Relaxed structures: Im-3m Nb(100) on Fm-3m BaSe(100)

2 cells of Nb(100) on 1 of BaSe(100), with [011] along [011]; the film is strained by +0.3% and +0.3% in the plane and −0.2% along its normal. The learned potential PET-MAD placed the film on the substrate, for up to three pairs of terminations. DFT then relaxed up to 6 Å on each side of the interface, with the rest of the substrate held and the rest of the film rigid, and the same atoms of each slab alone.

The interface (Ba6Nb14Se6), relaxed in r2SCAN+rVV10:
26
Lattice="4.6734 0 0 0 4.6734 0 0 0 43.2" pbc="T T F"
Se 0.002 0.005 7.28
Ba 2.339 2.341 7.303
Ba 0.003 0.005 10.533
Se 2.338 2.343 10.538
Se 0 0 13.853
Ba 2.337 2.337 13.853
Ba 0 0 17.158
Se 2.337 2.337 17.158
Se 0.004 4.663 20.438
Ba 2.341 2.326 20.463
Ba 0.01 4.649 23.679
Se 2.347 2.312 23.834
Nb 1.385 1.342 26.285
Nb 3.314 3.277 26.284
Nb 3.547 1.114 27.843
Nb 1.166 3.494 27.846
Nb 1.195 1.137 29.514
Nb 3.527 3.468 29.515
Nb 3.534 1.134 31.128
Nb 1.197 3.47 31.128
Nb 1.198 1.135 32.786
Nb 3.535 3.472 32.786
Nb 3.532 1.132 34.444
Nb 1.195 3.468 34.444
Nb 1.192 1.128 35.902
Nb 3.529 3.464 35.902

The strained slab of Im-3m Nb(100) alone (Nb14), relaxed in r2SCAN+rVV10:
14
Lattice="4.6734 0 0 0 4.6734 0 0 0 23.04" pbc="T T F"
Nb 1.217 1.098 6.778
Nb 3.553 3.433 6.778
Nb 3.554 1.103 8.231
Nb 1.217 3.439 8.231
Nb 1.218 1.106 9.879
Nb 3.555 3.443 9.879
Nb 3.557 1.109 11.518
Nb 1.22 3.445 11.518
Nb 1.221 1.11 13.177
Nb 3.558 3.446 13.177
Nb 3.555 1.107 14.834
Nb 1.218 3.443 14.834
Nb 1.216 1.102 16.292
Nb 3.552 3.439 16.292
